Relaxed structures: F-43m InP(100) on I-42d MgGeP2(001)

2 cells of InP(100) on 1 of MgGeP2(001), with [001] along [100]; the film is strained by −2.4% and −2.4% in the plane and +2.8% along its normal. The learned potential PET-MAD placed the film on the substrate, for up to three pairs of terminations. DFT then relaxed up to 6 Å on each side of the interface, with the rest of the substrate held and the rest of the film rigid, and the same atoms of each slab alone.

The strained slab of F-43m InP(100) alone (16 In and 16 P atoms), relaxed in r2SCAN+rVV10:
32
Lattice="5.7457 0 0 0 5.7457 0 0 0 38.4" pbc="T T F"
P 4.203 4.21 6.807
In 5.441 3.203 8.636
In 3.198 5.444 8.639
P 4.323 1.439 10.114
P 1.434 4.325 10.114
In 0 0.003 11.649
In 2.854 2.857 11.635
P 1.43 1.428 13.152
P 4.303 4.301 13.152
In 5.74 2.864 14.665
In 2.867 5.737 14.665
P 4.303 1.428 16.177
P 1.43 4.301 16.177
In 2.867 2.864 17.689
In 5.74 5.737 17.689
P 1.43 1.428 19.202
P 4.303 4.301 19.202
In 5.74 2.864 20.714
In 2.867 5.737 20.714
P 4.303 1.428 22.227
P 1.43 4.301 22.227
In 2.867 2.864 23.739
In 5.74 5.737 23.739
P 1.43 1.428 25.252
P 4.303 4.301 25.252
In 5.729 2.881 26.765
In 2.881 5.723 26.76
P 4.306 1.425 28.292
P 1.431 4.308 28.294
In 2.562 2.556 29.746
In 0.309 0.306 29.761
P 1.413 1.467 31.592

The interface (7 Ge, 16 In, 7 Mg and 30 P atoms), relaxed in r2SCAN+rVV10:
60
Lattice="5.7457 0 0 0 5.7457 0 0 0 56" pbc="T T F"
P 1.785 5.027 7.072
Mg 2.581 3.058 8.363
Ge 0.434 5.415 8.715
P 4.481 4.212 9.751
P 1.267 1.479 9.855
Mg 2.942 0.008 11.099
Ge 5.731 2.866 11.213
P 4.308 1.596 12.512
P 1.465 4.161 12.464
Mg 0 0 13.813
Ge 2.873 2.873 13.813
P 1.61 1.436 15.137
P 4.136 4.309 15.137
Ge 2.873 0 16.46
Mg 0 2.873 16.46
P 4.309 1.263 17.783
P 1.436 4.483 17.783
Ge 0 0 19.107
Mg 2.873 2.873 19.107
P 1.293 1.435 20.423
P 4.465 4.299 20.43
Ge 0.015 2.869 21.732
Mg 2.819 5.691 21.789
P 4.371 1.532 23.035
P 1.327 4.143 23.188
Ge 3.01 2.921 24.261
Mg 0.039 0.186 24.726
P 2.041 1.318 25.698
In 3.309 4.638 26.259
P 5.249 5.707 27.393
P 2.205 2.599 27.474
In 0.524 3.945 28.877
In 3.603 1.085 28.996
P 2.098 5.33 30.403
P 4.997 2.518 30.503
In 0.691 1.069 31.966
In 3.563 3.942 31.966
P 2.127 2.505 33.478
P 5 5.378 33.478
In 3.563 1.069 34.99
In 0.691 3.942 34.99
P 5 2.505 36.503
P 2.127 5.378 36.503
In 0.691 1.069 38.015
In 3.563 3.942 38.015
P 2.127 2.505 39.528
P 5 5.378 39.528
In 3.563 1.069 41.04
In 0.691 3.942 41.04
P 5 2.505 42.553
P 2.127 5.378 42.553
In 0.691 1.069 44.065
In 3.563 3.942 44.065
P 2.121 2.5 45.566
P 5.006 5.386 45.568
In 3.562 1.071 47.094
In 0.693 3.943 47.093
P 4.757 2.752 48.683
P 2.376 5.133 48.685
In 0.685 1.063 48.937

The strained slab of F-43m InP(100) alone (16 In and 16 P atoms), relaxed in r2SCAN+rVV10:
32
Lattice="5.7457 0 0 0 5.7457 0 0 0 35.84" pbc="T T F"
In 3.562 3.942 6.958
P 1.887 2.267 7.244
P 5.237 5.616 7.245
In 3.56 1.068 8.842
In 0.688 3.941 8.843
P 4.993 2.508 10.365
P 2.13 5.372 10.366
In 0.688 1.066 11.873
In 3.561 3.939 11.873
P 2.124 2.503 13.386
P 4.997 5.375 13.386
In 3.561 1.066 14.898
In 0.688 3.939 14.898
P 4.997 2.503 16.411
P 2.124 5.375 16.411
In 0.688 1.066 17.923
In 3.561 3.939 17.923
P 2.124 2.503 19.436
P 4.997 5.375 19.436
In 3.561 1.066 20.948
In 0.688 3.939 20.948
P 4.997 2.503 22.46
P 2.124 5.375 22.46
In 0.688 1.066 23.973
In 3.561 3.939 23.973
P 2.118 2.497 25.474
P 5.003 5.383 25.475
In 3.559 1.068 27.002
In 0.69 3.94 27.001
P 4.754 2.75 28.591
P 2.373 5.131 28.593
In 0.682 1.06 28.845
